Relaxed structures: Imma Zn2SnO4(101) [spinel (111)] on P63/mmc MoS2(0001)

2 cells of Zn2SnO4(101) on 8 of MoS2(0001), with [1-1-1] along [11-20]; the film is strained by +4.5% and +1.8% in the plane and −2.5% along its normal. The learned potential PET-MAD placed the film on the substrate, for up to three pairs of terminations. DFT then relaxed up to 6 Å on each side of the interface, with the rest of the substrate held and the rest of the film rigid, and the same atoms of each slab alone.

The strained slab of Imma Zn2SnO4(101) [spinel (111)] alone (80 O, 20 Sn and 40 Zn atoms), relaxed in r2SCAN+rVV10:
140
Lattice="6.3495 0 0 0 10.9977 0 0 0 35.84" pbc="T T F"
Zn 3.158 1.845 6.611
O 1.484 0.997 6.743
Zn 1.482 10.074 6.732
O 4.804 0.912 6.833
O 3.121 3.715 6.819
Zn 4.77 4.69 6.792
O 0.06 3.66 6.872
O 1.669 6.406 6.897
O 4.752 6.542 6.923
O 3.166 9.2 6.861
O 6.21 9.178 6.859
Zn 0.043 7.361 7.693
Sn 6.337 1.869 7.832
Sn 4.725 10.082 7.839
Sn 1.607 4.632 7.871
Sn 3.187 7.366 7.878
O 6.332 0.081 9.002
O 1.466 2.823 9.122
O 0.171 5.511 9.089
O 3.091 5.541 9.108
O 1.626 8.121 9.063
O 4.615 8.382 9.071
O 3.348 0.019 9.164
O 4.906 2.66 9.171
Zn 3.132 1.932 9.362
Zn 4.846 4.673 9.656
Zn 1.697 9.966 9.658
Zn 1.504 6.495 10.294
Zn 5.104 0.719 10.376
Zn 4.547 8.347 11.032
Zn 1.249 2.99 11.144
O 3.12 1.887 11.644
O 6.295 7.386 11.644
O 6.06 1.9 11.668
O 4.695 4.643 11.652
O 1.405 4.832 11.668
O 2.885 7.399 11.668
O 1.52 10.142 11.652
O 4.58 10.331 11.668
Sn 3.026 0.108 12.779
Zn 6.201 0.108 12.774
Sn 4.613 2.857 12.78
Zn 3.027 5.607 12.774
Sn 6.201 5.607 12.779
Sn 1.438 8.356 12.78
O 1.471 0.885 13.887
O 4.531 1.072 13.907
O 3.164 3.817 13.888
O 6.105 3.829 13.914
O 4.646 6.384 13.887
O 1.356 6.571 13.907
O 2.93 9.328 13.914
O 6.338 9.316 13.888
Zn 1.514 2.814 14.452
Zn 4.689 8.313 14.452
Zn 4.562 4.722 15.178
Zn 1.387 10.22 15.178
Zn 4.441 1.124 15.908
Zn 1.266 6.623 15.908
O 6.199 0.11 16.445
O 3.024 5.609 16.445
O 2.789 0.122 16.469
O 1.423 2.866 16.454
O 4.483 3.055 16.47
O 5.964 5.621 16.469
O 4.598 8.365 16.454
O 1.309 8.554 16.47
Sn 1.342 1.08 17.582
Sn 2.93 3.83 17.581
Zn 6.105 3.829 17.576
Sn 4.516 6.579 17.582
Zn 2.93 9.328 17.576
Sn 6.105 9.329 17.581
O 6.242 2.039 18.689
O 2.834 2.051 18.716
O 1.375 4.606 18.689
O 4.434 4.794 18.708
O 3.067 7.538 18.689
O 6.009 7.55 18.716
O 4.55 10.105 18.689
O 1.26 10.293 18.708
Zn 4.592 1.037 19.253
Zn 1.417 6.536 19.253
Zn 1.29 2.944 19.98
Zn 4.465 8.443 19.98
Zn 4.344 4.846 20.71
Zn 1.17 10.345 20.71
O 6.102 3.831 21.247
O 2.928 9.33 21.247
O 4.502 1.089 21.255
O 1.212 1.278 21.271
O 2.693 3.844 21.271
O 1.327 6.588 21.255
O 4.387 6.776 21.271
O 5.868 9.343 21.271
Zn 2.834 2.052 22.378
Sn 6.008 2.052 22.383
Sn 1.245 4.801 22.383
Sn 2.833 7.551 22.383
Zn 6.009 7.551 22.378
Sn 4.42 10.3 22.383
O 2.971 0.262 23.491
O 5.912 0.274 23.518
O 4.453 2.829 23.49
O 1.163 3.017 23.51
O 2.737 5.773 23.518
O 6.146 5.761 23.491
O 1.279 8.328 23.49
O 4.338 8.515 23.51
Zn 4.496 4.758 24.055
Zn 1.321 10.257 24.055
Zn 4.315 1.235 24.773
Zn 1.213 6.613 24.823
Zn 1.067 3.124 25.489
Zn 4.25 8.488 25.468
O 2.794 2.043 26.026
O 5.777 2.089 26.021
O 2.577 7.634 26.038
O 5.965 7.574 26.016
O 4.24 10.409 26.047
O 4.428 4.774 26.069
O 1.092 5.009 26.086
O 1.164 10.346 26.147
Zn 5.836 0.313 26.979
Sn 2.772 0.309 27.171
Sn 1.103 8.461 27.152
Sn 4.333 3.039 27.264
Sn 5.862 5.76 27.26
Zn 2.675 5.74 27.425
O 4.336 1.168 28.157
O 4.294 6.645 28.207
O 1.047 6.746 28.225
O 2.833 3.921 28.269
O 5.865 3.949 28.301
O 1.271 1.114 28.433
Zn 1.186 3.08 28.433
Zn 4.25 8.489 28.409
O 5.978 9.418 28.397
O 2.545 9.541 28.426
Zn 0.909 10.477 29.246
